Relaxed point defects in CsGaSTe (C2/c)

Each is one defect in a periodic cell, named by the atoms that it adds and removes. Nearby atoms may have rearranged, and its site needn't be the most stable one. Unless it was free, the lattice is the bulk crystal's, which may come from another functional.

S in place of one Ga atom (Cs16Ga15S17Te16, charge +2, atomic moments summing to 0.6 μB), relaxed in r2SCAN:
64
Lattice="11.4777 0 0.0066 0 11.4784 0 -2.8598 0 16.9791" pbc="T T T"
Te 5.016 2.169 1.248
Te 10.782 7.89 1.25
Te 7.913 5.006 1.469
Te 2.135 10.783 1.467
Cs 2.176 5.058 2.044
Cs 7.891 10.781 2.05
Cs 10.74 2.139 2.214
Cs 5.039 7.925 2.225
Ga 3.652 0.795 3.002
Ga 6.386 3.53 3.004
Ga 9.407 6.525 2.999
Ga 0.648 9.271 3.005
S 2.294 2.171 4.231
S 5.018 4.894 4.237
S -0.707 5.169 4.239
S 8.04 7.896 4.225
S 10.754 10.626 4.245
S 7.736 2.162 4.251
S 2.006 7.911 4.254
S 5.012 10.919 4.251
Ga 6.381 0.793 5.492
Ga 3.65 3.537 5.476
Ga 0.65 6.533 5.482
Ga 9.379 9.27 5.476
Cs -0.698 2.147 6.335
Cs 7.875 5.046 6.412
Cs 5.029 7.898 6.37
Cs 2.142 10.778 6.444
Te 2.151 5.029 7.025
Te 7.884 10.76 7.025
Te 5.007 2.17 7.228
Te -0.742 7.894 7.219
Te 9.294 3.503 9.685
Te 3.655 9.34 9.777
Te 0.895 0.902 10.035
Te 6.663 6.611 10.047
Cs 6.381 0.594 10.41
Cs 3.727 3.734 10.433
Cs 0.799 6.495 10.365
Cs 9.446 9.494 10.426
Ga -0.944 2.069 11.414
Ga 7.836 4.753 11.393
Ga 2.297 10.711 11.529
Ga 5.003 8.001 11.561
S 9.28 0.738 12.738
S 6.503 3.505 12.713
S -2.125 6.038 12.731
S 3.614 6.597 12.725
S 0.877 9.335 12.696
S 3.625 0.596 12.806
S 0.328 3.593 12.754
S 6.357 9.342 12.829
Ga 7.85 2.09 13.878
S -0.852 4.874 13.883
Ga 2.271 8.005 13.911
Ga 4.977 10.706 14.041
Cs 3.596 3.601 15.026
Cs -2.128 9.327 15.019
Cs 0.781 0.567 15.08
Cs 6.334 6.496 15.086
Te -2.176 3.552 15.541
Te 6.488 0.749 15.606
Te 0.927 6.681 15.699
Te 3.577 9.305 15.77

Te in place of one Cs atom (Cs15Ga16S16Te17, charge +1), loosely relaxed in r2SCAN:
64
Lattice="11.4777 0 0.0066 0 11.4784 0 -2.8598 0 16.9791" pbc="T T T"
Te 10.656 7.947 1.192
Te 4.815 2.283 1.255
Te 2.028 10.776 1.436
Te 7.643 5.113 1.455
Cs 2.021 5.096 1.963
Cs 7.788 10.881 1.968
Cs 4.865 7.952 2.079
Cs 10.6 2.201 2.316
Ga 9.216 6.614 2.909
Ga 3.507 0.814 2.968
Ga 6.175 3.612 3.031
Ga 0.53 9.281 2.974
S 10.606 5.268 4.13
S 2.127 2.178 4.206
S 7.541 2.23 4.213
S 7.879 7.97 4.181
S 10.618 10.631 4.176
S 4.876 10.969 4.232
S 4.783 4.94 4.35
S 1.887 7.931 4.281
Ga 0.375 6.66 5.388
Ga 9.242 9.324 5.428
Ga 6.254 0.84 5.472
Ga 3.533 3.4 5.465
Cs 7.804 4.976 6.384
Cs 5.067 8.117 6.364
Cs 1.757 10.964 6.471
Te 1.785 4.946 7.018
Te 7.844 10.883 6.979
Te -0.938 7.904 7.223
Te 4.847 2.137 7.281
Te -0.384 3.184 7.332
Te 9.523 3.302 9.69
Te 3.669 9.182 9.754
Te 6.61 6.476 9.868
Te 0.978 0.598 10
Cs 6.418 0.416 10.408
Cs 0.911 6.484 10.528
Cs 9.497 9.36 10.556
Cs 3.765 3.52 10.665
Ga 8.178 5.116 11.388
Ga 5.079 7.871 11.515
Ga -0.475 2.02 11.563
Ga 2.367 10.56 11.571
S 7.018 3.391 12.29
S -1.92 0.703 12.713
S 0.75 3.534 12.728
S -1.92 6.317 12.664
S 3.722 0.456 12.786
S 3.744 6.484 12.759
S 1.003 9.213 12.807
S 6.45 9.215 12.758
Ga 8.164 2.121 13.85
Ga -0.636 4.887 13.966
Ga 2.376 7.847 14.026
Ga 5.112 10.604 14.019
Cs -2.08 9.302 14.949
Cs 3.627 3.541 15
Cs 6.576 6.281 14.964
Cs 0.873 0.54 15.054
Te 6.575 0.773 15.43
Te 0.82 6.381 15.535
Te -2.07 3.517 15.634
Te 3.794 9.169 15.757

Te in place of one Cs atom (Cs15Ga16S16Te17, charge +3), loosely relaxed in r2SCAN:
64
Lattice="11.4777 0 0.0066 0 11.4784 0 -2.8598 0 16.9791" pbc="T T T"
Te 1.554 5.587 0.859
Te 11.113 7.604 1.197
Te 4.938 2.295 1.3
Te 8.02 4.869 1.432
Te 2.264 10.7 1.433
Cs 4.962 7.604 2.144
Cs 7.734 10.943 2.085
Cs 10.99 2.134 2.173
Ga 3.668 0.812 3.03
Ga 9.462 6.293 3.032
Ga 6.417 3.522 3.057
Ga 0.91 9.233 3.074
S 8.164 7.858 4.005
S 10.787 10.506 4.029
S -0.527 5.071 4.169
S 5.032 10.912 4.246
S 2.315 2.131 4.288
S 7.78 2.143 4.269
S 5.111 4.888 4.314
S 2.152 7.84 4.297
Ga 9.455 9.191 5.364
Ga 6.403 0.778 5.504
Ga 3.691 3.523 5.462
Ga 0.767 6.451 5.476
Cs 5.13 7.918 6.337
Cs -0.68 2.127 6.375
Cs 7.917 4.992 6.472
Cs 2.18 10.8 6.498
Te 7.984 10.702 6.926
Te 2.224 4.991 7.057
Te -0.706 7.838 7.127
Te 5.054 2.151 7.247
Te 3.508 9.296 9.798
Te 9.259 3.463 9.89
Te 6.348 6.395 9.909
Te 0.425 0.594 10.248
Cs 0.764 6.484 10.343
Cs 9.195 9.119 10.343
Cs 6.435 0.634 10.355
Cs 3.475 3.483 10.444
Ga 7.87 4.975 11.459
Ga 4.966 7.95 11.471
Ga 2.182 10.656 11.561
Ga -0.667 2.464 11.676
S 6.377 3.692 12.712
S 6.318 9.32 12.743
S 3.556 0.537 12.785
S 0.721 3.882 12.78
S 9.176 6.345 12.755
S 3.613 6.541 12.756
S 0.864 9.217 12.889
S -1.906 1.527 13.521
Ga -0.838 5.087 13.894
Ga 2.544 8.137 13.85
Ga 7.475 2.33 14.035
Ga 4.95 10.672 13.966
Cs -2.313 9.618 14.855
Cs 6.421 6.436 15.019
Cs 3.468 3.715 15.069
Cs 1.05 0.475 15.227
Te 6.261 0.766 15.622
Te -1.892 3.293 15.573
Te 0.174 6.686 15.746
Te 3.731 9.188 15.818

Te in place of one Cs atom (Cs15Ga16S16Te17, charge -1), relaxed in r2SCAN:
64
Lattice="11.4777 0 0.0066 0 11.4784 0 -2.8598 0 16.9791" pbc="T T T"
Te 5.106 2.14 1.134
Te 10.759 7.978 1.138
Te 7.835 5.07 1.423
Te 2.209 10.707 1.419
Cs 2.16 5.036 1.948
Cs 7.94 10.823 1.952
Cs 5.01 7.881 2.079
Cs 10.779 2.177 2.575
Ga 3.784 0.721 2.882
Ga 9.328 6.661 2.873
Ga 6.367 3.533 2.956
Ga 0.675 9.238 2.954
S 2.421 2.1 4.04
S 10.712 5.312 4.042
S 7.691 2.156 4.192
S 5.018 4.902 4.232
S 2.037 7.899 4.245
S 7.978 7.953 4.193
S 10.767 10.565 4.187
S 5.071 10.857 4.215
Ga 3.703 3.414 5.342
Ga 0.543 6.59 5.351
Ga 9.376 9.274 5.444
Ga 6.386 0.785 5.46
Cs 8.122 4.815 6.444
Cs 5.165 7.996 6.451
Cs 1.912 11.012 6.497
Te -0.058 2.805 6.768
Te 1.871 4.747 6.808
Te 7.962 10.842 6.991
Te 4.981 2.144 7.208
Te -0.766 7.865 7.2
Te 9.32 3.619 9.826
Te 3.537 9.304 9.772
Te 0.73 0.698 10.035
Te 6.451 6.409 9.983
Cs 6.473 0.711 10.495
Cs 0.675 6.401 10.521
Cs 3.539 3.537 10.592
Cs 9.333 9.338 10.568
Ga -0.794 2.22 11.521
Ga 4.944 7.932 11.486
Ga 7.95 4.908 11.575
Ga 2.181 10.676 11.563
S 3.581 6.56 12.736
S 6.317 9.286 12.738
S 3.609 0.519 12.791
S 9.3 0.853 12.76
S 0.56 3.576 12.802
S 6.539 3.562 12.802
S 9.291 6.312 12.829
S 0.857 9.255 12.788
Ga 7.924 2.194 14.014
Ga -0.813 4.936 14.044
Ga 2.225 7.894 14.016
Ga 4.988 10.647 14.023
Cs 3.627 3.551 14.906
Cs -2.127 9.322 14.877
Cs 0.682 0.695 14.972
Cs 6.429 6.423 14.991
Te 6.495 0.652 15.562
Te 0.738 6.404 15.568
Te -2.195 3.542 15.774
Te 3.594 9.27 15.754

Te in place of one Cs atom (Cs15Ga16S16Te17, charge -3), relaxed in r2SCAN:
64
Lattice="11.4777 0 0.0066 0 11.4784 0 -2.8598 0 16.9791" pbc="T T T"
Te 5.006 2.172 1.113
Te 10.79 7.912 1.109
Te 8.003 4.921 1.435
Te 2.049 10.877 1.444
Cs 7.926 10.818 1.947
Cs 2.136 5.027 1.959
Cs 5.007 7.895 2.071
Ga 3.672 0.831 2.941
Ga 6.362 3.497 2.922
Ga 9.438 6.57 2.909
Ga 0.623 9.255 2.944
Cs 10.752 2.18 2.978
S 7.997 7.849 4.136
S 7.604 2.069 4.17
S 2.413 2.254 4.182
S 5.079 4.926 4.156
S -0.626 5.32 4.16
S 2.046 7.983 4.189
S 10.668 10.51 4.185
S 4.946 10.879 4.175
Ga 6.308 0.722 5.473
Ga 3.713 3.614 5.467
Ga 0.717 6.609 5.471
Ga 9.307 9.204 5.46
Cs 8.12 4.801 6.374
Cs 5.038 7.899 6.405
Cs 1.818 11.099 6.513
Te -0.744 2.239 6.983
Te 2.356 5.248 6.987
Te 7.696 10.582 6.982
Te 5.016 2.181 7.213
Te -0.749 7.898 7.207
Te 9.428 3.517 9.52
Te 3.55 9.364 9.777
Te 0.772 0.672 9.985
Te 6.51 6.417 9.993
Cs 6.495 0.766 10.466
Cs 3.539 3.582 10.526
Cs 0.65 6.399 10.468
Cs 9.332 9.37 10.531
Ga -0.798 2.254 11.389
Ga 4.975 7.939 11.432
Ga 8.129 4.799 11.515
Ga 2.185 10.716 11.587
S 9.306 0.903 12.694
S 0.532 3.602 12.73
S 3.603 6.566 12.705
S 6.331 9.302 12.729
S 3.635 0.553 12.832
S 6.509 3.557 12.819
S 0.867 9.249 12.812
S -2.129 6.394 12.869
Ga 7.91 2.206 13.981
Ga -0.798 4.967 14.028
Ga 2.25 7.881 13.998
Ga 5.018 10.663 14.023
Cs 0.646 0.741 14.906
Cs 3.672 3.516 14.896
Cs 6.456 6.41 14.911
Cs -2.075 9.321 14.881
Te 6.577 0.599 15.575
Te 0.849 6.33 15.583
Te -2.173 3.54 15.746
Te 3.608 9.271 15.747

Te in place of one Cs atom (Cs15Ga16S16Te17, charge -2, atomic moments summing to 0.5 μB), loosely relaxed in r2SCAN:
64
Lattice="11.4777 0 0.0066 0 11.4784 0 -2.8598 0 16.9791" pbc="T T T"
Te 5.076 2.15 1.115
Te 10.759 7.959 1.119
Te 7.931 4.993 1.43
Te 2.133 10.794 1.428
Cs 2.147 5.024 1.97
Cs 7.94 10.826 1.97
Cs 5.014 7.893 2.087
Cs 10.781 2.181 2.816
Ga 3.74 0.783 2.906
Ga 6.374 3.514 2.941
Ga 9.384 6.616 2.899
Ga 0.641 9.252 2.944
S 2.441 2.186 4.112
S -0.683 5.332 4.105
S 7.651 2.11 4.189
S 5.065 4.916 4.184
S 7.979 7.893 4.175
S 2.04 7.951 4.197
S 10.712 10.53 4.193
S 5.013 10.864 4.193
Ga 3.704 3.545 5.417
Ga 0.665 6.593 5.425
Ga 6.343 0.751 5.469
Ga 9.346 9.219 5.457
Cs 8.146 4.809 6.413
Cs 5.031 7.876 6.417
Cs 1.896 11.049 6.477
Te -0.364 2.514 6.775
Te 2.205 5.083 6.924
Te 7.842 10.715 6.99
Te 5.006 2.169 7.21
Te -0.737 7.886 7.206
Te 9.336 3.637 9.778
Te 3.536 9.34 9.777
Te 0.734 0.692 10
Te 6.469 6.414 9.992
Cs 6.47 0.726 10.464
Cs 3.514 3.555 10.505
Cs 0.685 6.4 10.467
Cs 9.331 9.343 10.531
Ga -0.787 2.234 11.469
Ga 4.942 7.937 11.46
Ga 7.979 4.897 11.569
Ga 2.165 10.694 11.566
S 9.303 0.866 12.719
S 3.587 6.556 12.72
S 6.317 9.283 12.73
S 3.612 0.519 12.804
S 0.564 3.577 12.779
S 6.529 3.565 12.798
S 9.303 6.328 12.843
S 0.861 9.241 12.791
Ga 7.924 2.195 13.988
Ga -0.81 4.927 14.032
Ga 2.227 7.875 14.01
Ga 5 10.648 14.02
Cs 3.639 3.536 14.896
Cs -2.119 9.317 14.887
Cs 0.666 0.705 14.96
Cs 6.436 6.416 14.981
Te 6.521 0.642 15.556
Te 0.758 6.37 15.571
Te 3.595 9.265 15.745
Te -2.187 3.529 15.761

Te in place of one Ga atom (Cs16Ga15S16Te17, charge +3), relaxed in r2SCAN:
64
Lattice="11.4777 0 0.0066 0 11.4784 0 -2.8598 0 16.9791" pbc="T T T"
Te 5.022 2.163 1.258
Te 10.764 7.895 1.262
Te 7.894 5.028 1.495
Te 2.172 10.745 1.5
Cs 7.912 10.787 2.04
Cs 10.773 2.132 2.14
Cs 2.162 5.039 2.052
Cs 5.028 7.879 2.135
Ga 3.679 0.785 3.016
Ga 6.376 3.531 3.015
Ga 9.403 6.532 3.019
Ga 0.646 9.246 3.017
S 2.3 2.164 4.224
S 7.741 2.164 4.249
S 4.991 4.892 4.235
S -0.712 5.163 4.242
S 8.032 7.925 4.223
S 10.758 10.62 4.245
S 5.057 10.908 4.245
S 2 7.873 4.258
Ga 6.401 0.793 5.499
Ga 3.631 3.538 5.483
Ga 0.641 6.515 5.501
Ga 9.375 9.283 5.484
Cs -0.714 2.152 6.269
Cs 7.837 5.074 6.274
Cs 5.011 7.909 6.304
Cs 2.163 10.767 6.279
Te 2.123 5.004 7.065
Te 7.909 10.789 7.067
Te 5.016 2.183 7.228
Te -0.756 7.893 7.228
Te 9.13 3.878 9.696
Te 3.477 9.448 9.736
Te 1.077 0.393 9.909
Te 6.42 6.522 9.872
Cs 6.341 0.66 10.392
Cs 0.781 6.576 10.396
Cs 3.614 3.656 10.458
Cs 9.267 9.312 10.469
Te -0.756 2.23 11.219
Ga 4.937 7.995 11.513
Ga 7.775 5.157 11.634
Ga 2.331 10.583 11.832
S 9.276 0.948 12.672
S 6.494 3.615 12.682
S 0.489 3.663 12.714
S 9.28 6.439 12.734
S 3.6 6.591 12.658
S 6.326 9.321 12.68
S 0.853 9.249 12.847
S 3.645 0.581 12.875
Ga 7.858 2.357 13.983
Ga -0.945 5.062 14.019
Ga 2.294 7.885 14.018
Ga 5.014 10.618 14.037
Cs 6.317 6.569 15.13
Cs 0.627 0.77 15.177
Cs 3.917 3.351 15.177
Cs -1.858 9.072 15.172
Te 6.817 0.463 15.401
Te 0.98 6.089 15.399
Te -2.283 3.684 15.722
Te 3.576 9.312 15.768

Te in place of one Ga atom (Cs16Ga15S16Te17, charge +1), loosely relaxed in r2SCAN:
64
Lattice="11.4777 0 0.0066 0 11.4784 0 -2.8598 0 16.9791" pbc="T T T"
Te 5.009 2.194 1.279
Te 10.766 7.9 1.261
Te 7.903 5.019 1.464
Te 2.138 10.777 1.485
Cs 2.121 5.027 1.93
Cs 10.778 2.175 1.99
Cs 7.898 10.805 2.029
Cs 5 7.886 2.107
Ga 3.639 0.808 3.013
Ga 6.394 3.549 3.019
Ga 9.388 6.528 2.997
Ga 0.644 9.265 3.013
S 2.26 2.183 4.225
S 5.006 4.914 4.236
S 10.752 5.159 4.235
S 2.001 7.893 4.249
S 8.017 7.901 4.228
S 10.749 10.64 4.236
S 5.013 10.928 4.247
S 7.751 2.183 4.259
Ga 6.382 0.809 5.484
Ga 3.62 3.555 5.456
Ga 0.634 6.521 5.473
Ga 9.364 9.283 5.461
Cs -0.715 2.159 6.321
Cs 5.024 7.897 6.373
Cs 2.134 10.785 6.403
Cs 7.882 5.05 6.451
Te 2.118 5.018 7.029
Te 7.891 10.788 7.026
Te 4.985 2.191 7.202
Te -0.757 7.908 7.196
Te 3.604 9.319 9.752
Te 9.417 3.537 9.946
Te 0.758 0.701 10.037
Te 6.49 6.443 9.963
Cs 6.261 0.649 10.374
Cs 0.794 6.652 10.364
Cs 3.666 3.689 10.517
Cs 9.236 9.258 10.52
Ga 4.976 7.945 11.546
Ga 7.935 4.999 11.61
Ga 2.296 10.629 11.582
Te -0.698 2.157 11.923
S 8.826 0.498 12.551
S 0.952 4.107 12.567
S 3.58 6.58 12.717
S 6.344 9.332 12.729
S 3.599 0.547 12.806
S 6.564 3.586 12.753
S -2.149 6.372 12.766
S 0.89 9.311 12.779
Ga 7.842 2.067 13.899
Ga -0.628 5.086 13.906
Ga 2.253 7.926 14.017
Ga 4.998 10.659 14.028
Cs 3.525 3.697 14.982
Cs 6.524 6.359 15.048
Cs -2.242 9.424 14.972
Cs 0.983 0.386 15.221
Te -1.771 3.209 15.355
Te 6.324 0.817 15.589
Te 0.628 6.609 15.589
Te 3.738 9.17 15.757

Te in place of one Ga atom (Cs16Ga15S16Te17, charge +2, atomic moments summing to 0.6 μB), loosely relaxed in r2SCAN:
64
Lattice="11.4777 0 0.0066 0 11.4784 0 -2.8598 0 16.9791" pbc="T T T"
Te 5.031 2.175 1.262
Te 10.768 7.908 1.265
Te 7.888 5.026 1.492
Te 2.158 10.749 1.498
Cs 2.151 5.049 2.027
Cs 7.902 10.788 2.033
Cs 10.752 2.137 2.11
Cs 5.016 7.885 2.118
Ga 3.67 0.792 3.002
Ga 6.379 3.534 3.021
Ga 9.4 6.535 3.005
Ga 0.64 9.26 3.023
S 2.29 2.161 4.22
S 4.99 4.899 4.234
S 10.758 5.17 4.245
S 8.024 7.915 4.219
S 5.037 10.911 4.241
S 7.739 2.162 4.256
S 2.001 7.884 4.254
S 10.749 10.633 4.251
Ga 6.379 0.799 5.499
Ga 3.637 3.527 5.473
Ga 0.627 6.533 5.494
Ga 9.383 9.263 5.477
Cs -0.719 2.152 6.278
Cs 7.833 5.067 6.331
Cs 5.018 7.898 6.342
Cs 2.166 10.753 6.34
Te 2.121 5.005 7.018
Te 7.904 10.777 7.021
Te 4.997 2.172 7.238
Te -0.76 7.891 7.243
Te 9.272 3.787 9.644
Te 3.587 9.347 9.735
Te 0.917 0.588 9.849
Te 6.457 6.479 9.907
Cs 6.368 0.636 10.412
Cs 0.813 6.56 10.415
Cs 3.665 3.688 10.492
Cs 9.248 9.267 10.497
Te -0.748 2.212 11.42
Ga 4.966 7.958 11.508
Ga 7.885 5.058 11.564
Ga 2.314 10.617 11.624
S 6.593 3.569 12.692
S -2.145 6.352 12.737
S 3.611 6.593 12.719
S 6.317 9.311 12.74
S 3.606 0.585 12.787
S 9.184 0.746 12.813
S 0.678 3.729 12.827
S 0.855 9.315 12.762
Ga 7.874 2.251 14.033
Ga -0.832 5.041 14.05
Ga 2.246 7.936 13.974
Ga 4.97 10.666 14.005
Cs -1.988 9.173 15.048
Cs 0.695 0.698 15.134
Cs 3.8 3.469 15.051
Cs 6.347 6.541 15.085
Te 6.608 0.561 15.535
Te 0.891 6.303 15.52
Te -2.214 3.626 15.705
Te 3.538 9.349 15.732

Cs in place of one S atom (Cs17Ga16S15Te16, charge +1), relaxed in r2SCAN:
64
Lattice="11.4777 0 0.0066 0 11.4784 0 -2.8598 0 16.9791" pbc="T T T"
Te 5.308 2.3 1.241
Te 10.706 8.162 1.268
Te 2.502 10.593 1.346
Cs 11.192 1.43 1.374
Te 8.493 4.858 1.899
Cs 2.231 5.228 1.852
Cs 5.298 7.793 2.063
Cs 7.845 10.924 2.069
Ga 3.836 0.827 2.822
Ga 0.706 9.466 2.95
Ga 6.568 3.558 3.167
Ga 9.789 6.769 3.337
S 2.365 2.191 3.92
S 5.062 4.937 4.23
S 1.972 8.048 4.175
S 5.001 10.946 4.228
S 8.059 7.98 4.251
S 10.734 10.803 4.264
Cs -0.702 3.364 4.381
S 7.686 2.126 4.58
Ga 0.284 6.798 5.103
Ga 3.535 3.595 5.322
Ga 9.294 9.401 5.51
Ga 6.189 0.779 5.662
Cs 4.698 7.766 6.397
Cs 2.168 10.91 6.404
Te 1.719 5.014 6.612
Cs 7.783 5.22 6.627
Te 7.475 10.491 7.123
Cs 10.222 1.257 7.223
Te 4.726 2.258 7.234
Te -0.725 8.079 7.2
Te 3.599 9.362 9.735
Te 9.368 3.69 9.783
Te 0.811 0.786 10.045
Te 6.439 6.501 9.952
Cs 0.758 6.499 10.429
Cs 6.413 0.755 10.518
Cs 3.569 3.661 10.613
Cs 9.29 9.324 10.623
Ga -0.754 2.282 11.519
Ga 7.947 5.03 11.512
Ga 4.953 7.997 11.497
Ga 2.249 10.688 11.523
S 3.6 0.584 12.746
S -2.135 0.912 12.724
S 6.592 3.647 12.724
S 0.608 3.652 12.745
S 9.332 6.381 12.741
S 3.597 6.637 12.739
S 0.864 9.343 12.737
S 6.333 9.33 12.743
Ga 7.961 2.276 13.943
Ga -0.754 5.03 13.955
Ga 2.238 7.998 13.979
Ga 4.956 10.685 13.958
Cs 3.636 3.653 14.861
Cs -2.094 9.345 14.872
Cs 0.775 0.77 14.969
Cs 6.448 6.485 15.059
Te 6.425 0.767 15.426
Te 0.747 6.504 15.513
Te -2.16 3.678 15.684
Te 3.606 9.351 15.742

Cs in place of one S atom (Cs17Ga16S15Te16, charge +3), relaxed in r2SCAN:
64
Lattice="11.4777 0 0.0066 0 11.4784 0 -2.8598 0 16.9791" pbc="T T T"
Te 5.113 2.141 1.264
Te 7.98 4.885 1.414
Te 11.116 7.555 1.464
Te 2.236 10.65 1.493
Cs 10.955 1.677 1.622
Cs 2.574 4.863 1.678
Cs 7.768 10.982 1.91
Cs 4.946 7.96 1.951
Ga 8.867 7.013 2.438
Ga 3.661 0.813 2.978
Ga 6.378 3.535 3.064
Ga 0.73 9.291 3.12
S 7.858 7.997 4.114
S 2.254 2.24 4.154
Cs -0.692 4.516 4.235
S 5.028 4.949 4.239
S 10.755 10.621 4.244
S 5.025 10.968 4.237
S 7.804 2.24 4.32
S 2.191 7.993 4.39
Ga 3.678 3.535 5.414
Ga 9.311 9.306 5.386
Ga 6.386 0.822 5.493
Ga 1.183 7.014 6.072
Cs 5.081 7.953 6.527
Cs 2.289 10.985 6.564
Cs 7.501 4.879 6.791
Cs -0.931 1.662 6.862
Te 7.777 10.646 7.004
Te 2.073 4.87 7.072
Te -1.042 7.619 7.064
Te 4.945 2.153 7.218
Te 3.563 9.324 9.725
Te 9.384 3.656 9.764
Te 0.752 0.753 9.988
Te 6.468 6.516 9.961
Cs 6.455 0.725 10.549
Cs 0.733 6.482 10.574
Cs 3.602 3.615 10.67
Cs 9.342 9.362 10.656
Ga -0.764 2.26 11.517
Ga 7.969 5.006 11.499
Ga 4.943 7.987 11.495
Ga 2.23 10.694 11.505
S 3.589 0.572 12.74
S -2.144 0.901 12.736
S 6.604 3.627 12.711
S 9.328 6.361 12.743
S 3.595 6.621 12.738
S 6.313 9.344 12.724
S 0.581 3.621 12.769
S 0.873 9.348 12.753
Ga 7.95 2.26 13.955
Ga -0.786 5.004 13.973
Ga 2.245 7.988 13.976
Ga 4.955 10.694 13.967
Cs 3.581 3.619 14.816
Cs -2.158 9.359 14.843
Cs 0.726 0.721 14.936
Cs 6.455 6.477 14.911
Te 6.431 0.756 15.478
Te 0.713 6.52 15.5
Te -2.199 3.653 15.715
Te 3.63 9.318 15.752

Cs in place of one S atom (Cs17Ga16S15Te16, charge -1), relaxed in r2SCAN:
64
Lattice="11.4777 0 0.0066 0 11.4784 0 -2.8598 0 16.9791" pbc="T T T"
Te 5.025 2.261 1.242
Te 10.703 8.134 1.266
Te 8.081 4.83 1.449
Te 2.373 10.696 1.363
Cs 11.025 1.444 1.487
Cs 2.169 5.297 1.974
Cs 5.213 7.818 2.08
Cs 7.785 10.923 2.051
Ga 3.689 0.846 2.95
Ga 6.445 3.572 2.998
Ga 0.71 9.377 2.973
Ga 9.497 6.662 3.357
S 2.295 2.224 4.161
Cs 10.724 3.724 4.246
S 5.023 4.91 4.243
S 2.215 8.24 4.212
S 7.829 8.226 4.24
S 10.761 10.762 4.254
S 4.999 10.995 4.267
S 7.723 2.19 4.377
Ga 0.637 6.602 5.081
Ga 3.593 3.606 5.52
Ga 9.333 9.348 5.496
Ga 6.318 0.83 5.585
Cs 4.849 7.871 6.357
Cs 2.205 10.882 6.448
Cs 7.82 5.282 6.487
Cs -0.995 1.454 6.994
Te 2.067 4.973 7.097
Te 7.69 10.686 7.13
Te -0.686 7.998 7.163
Te 4.96 2.23 7.277
Te 9.342 3.644 9.778
Te 3.605 9.322 9.761
Te 6.458 6.464 9.944
Te 0.772 0.733 10.039
Cs 0.74 6.471 10.362
Cs 6.436 0.739 10.522
Cs 9.316 9.317 10.531
Cs 3.573 3.631 10.558
Ga -0.762 2.262 11.51
Ga 7.957 5.009 11.516
Ga 4.964 7.938 11.501
Ga 2.239 10.653 11.523
S 3.595 0.553 12.74
S -2.141 0.898 12.729
S 0.603 3.628 12.736
S 6.597 3.641 12.744
S -2.14 6.355 12.741
S 3.601 6.584 12.743
S 0.86 9.297 12.736
S 6.338 9.289 12.737
Ga 4.958 10.649 13.946
Ga 7.957 2.26 13.956
Ga -0.76 4.993 13.962
Ga 2.231 7.943 13.973
Cs -2.115 9.342 14.911
Cs 0.762 0.734 14.968
Cs 3.625 3.625 14.953
Cs 6.459 6.465 15.14
Te 6.419 0.736 15.418
Te 0.737 6.462 15.516
Te -2.144 3.625 15.703
Te 3.595 9.323 15.717

Cs in place of one S atom (Cs17Ga16S15Te16, charge +2, atomic moments summing to 0.5 μB), relaxed in r2SCAN:
64
Lattice="11.4777 0 0.0066 0 11.4784 0 -2.8598 0 16.9791" pbc="T T T"
Te 5.099 2.114 1.271
Te 7.962 4.861 1.359
Te 11.16 7.528 1.37
Te 2.24 10.661 1.526
Cs 2.517 4.864 1.737
Cs 10.936 1.785 1.762
Cs 7.788 10.967 1.948
Ga 8.58 7.388 1.972
Cs 4.96 7.929 1.998
Ga 3.673 0.798 3.004
Ga 6.415 3.543 3.016
Ga 0.697 9.214 3.054
S 2.254 2.209 4.177
S 5.037 4.919 4.245
Cs 10.431 5.027 4.183
S 8.026 7.743 4.219
S 10.754 10.56 4.215
S 7.803 2.253 4.343
S 5.051 10.958 4.27
S 2.154 7.927 4.384
Ga 3.681 3.513 5.413
Ga 9.31 9.235 5.359
Ga 6.411 0.825 5.526
Ga 1.206 7.014 6.137
Cs 5.177 8 6.438
Cs 2.227 10.914 6.529
Cs -0.836 1.791 6.693
Cs 7.485 4.881 6.828
Te 7.883 10.698 7.006
Te 2.067 4.839 7.075
Te 4.93 2.133 7.242
Te -0.939 7.763 7.209
Te 3.58 9.308 9.727
Te 9.393 3.622 9.766
Te 0.742 0.742 9.975
Te 6.482 6.504 9.969
Cs 6.469 0.701 10.54
Cs 0.734 6.456 10.583
Cs 3.598 3.606 10.684
Cs 9.352 9.369 10.688
Ga -0.761 2.23 11.528
Ga 7.976 4.975 11.502
Ga 4.957 7.979 11.503
Ga 2.237 10.693 11.495
S 3.595 0.571 12.735
S -2.144 0.873 12.746
S 6.601 3.6 12.707
S -2.142 6.331 12.742
S 3.601 6.618 12.74
S 0.878 9.342 12.743
S 6.315 9.342 12.738
S 0.592 3.589 12.777
Ga 7.953 2.244 13.96
Ga -0.782 4.968 13.982
Ga 2.239 7.977 13.979
Ga 4.95 10.692 13.98
Cs 3.592 3.611 14.863
Cs 6.459 6.466 14.945
Cs -2.153 9.341 14.903
Cs 0.728 0.695 14.966
Te 6.444 0.744 15.485
Te 0.714 6.495 15.499
Te -2.197 3.63 15.725
Te 3.617 9.309 15.749
